Relaxed structures: CdNi2Br6

In CdNi2Br6, every Cd atom was replaced by Zn or Pb. Each began in the structure of CdNi2Br6, and the atoms and the lattice relaxed within its symmetry.

CdNi2Br6 (P-31m), spin-polarized, relaxed in r2SCAN+rVV10 (our DFT code):
{"group": "P-31m", "cell": {"a": 6.512, "c": 6.209}, "sites": [["Br", "6k", 0, 0.3566, 0.2358], ["Cd", "1a", 0, 0, 0], ["Ni", "2c", "1/3", "2/3", 0]]}

CdNi2Br6 (P-31m), spin-polarized, relaxed in rVV10 (our DFT code):
{"group": "P-31m", "cell": {"a": 6.621, "c": 6.138}, "sites": [["Br", "6k", 0, 0.3575, 0.2412], ["Cd", "1a", 0, 0, 0], ["Ni", "2c", "1/3", "2/3", 0]]}

CdNi2Br6 (P-31m), spin-polarized, relaxed in optB88-vdW+U (VASP):
{"group": "P-31m", "cell": {"a": 6.593, "c": 6.222}, "sites": [["Br", "6k", 0, 0.356, 0.2393], ["Cd", "1a", 0, 0, 0], ["Ni", "2c", "1/3", "2/3", 0]]}

CdNi2Br6 (P-31m), spin-polarized, relaxed in LDA (SIESTA):
{"group": "P-31m", "cell": {"a": 6.379, "c": 5.916}, "sites": [["Br", "6k", 0, 0.3608, 0.2414], ["Cd", "1a", 0, 0, 0], ["Ni", "2c", "1/3", "2/3", 0]]}

ZnNi2Br6 (P-31m), spin-polarized, relaxed in rVV10 (our DFT code):
{"group": "P-31m", "cell": {"a": 6.473, "c": 6.076}, "sites": [["Br", "6k", 0, 0.3418, 0.239], ["Ni", "2c", "1/3", "2/3", 0], ["Zn", "1a", 0, 0, 0]]}

PbNi2Br6 (P-31m), spin-polarized, relaxed in rVV10 (our DFT code):
{"group": "P-31m", "cell": {"a": 6.814, "c": 6.317}, "sites": [["Br", "6k", 0, 0.3808, 0.242], ["Ni", "2c", "1/3", "2/3", 0], ["Pb", "1a", 0, 0, 0]]}

PbNi2Br6 (P-31m), spin-polarized, relaxed in optB88-vdW+U (VASP):
{"group": "P-31m", "cell": {"a": 6.8, "c": 6.368}, "sites": [["Br", "6k", 0, 0.3786, 0.2396], ["Ni", "2c", "1/3", "2/3", 0], ["Pb", "1a", 0, 0, 0]]}

PbNi2Br6 (P-31m), spin-polarized, relaxed in LDA (SIESTA):
{"group": "P-31m", "cell": {"a": 6.565, "c": 6.117}, "sites": [["Br", "6k", 0, 0.386, 0.2419], ["Ni", "2c", "1/3", "2/3", 0], ["Pb", "1a", 0, 0, 0]]}

ZnNi2Br6 (P-31m), held on the lattice of CdNi2Br6, spin-polarized, relaxed in r2SCAN+rVV10 (our DFT code):
{"group": "P-31m", "cell": {"a": 6.512, "c": 6.21}, "sites": [["Br", "6k", 0, 0.3405, 0.2271], ["Ni", "2c", "1/3", "2/3", 0], ["Zn", "1a", 0, 0, 0]]}

ZnNi2Br6 (P-31m), held on the lattice of CdNi2Br6, spin-polarized, relaxed in rVV10 (our DFT code):
{"group": "P-31m", "cell": {"a": 6.621, "c": 6.138}, "sites": [["Br", "6k", 0, 0.3422, 0.2328], ["Ni", "2c", "1/3", "2/3", 0], ["Zn", "1a", 0, 0, 0]]}
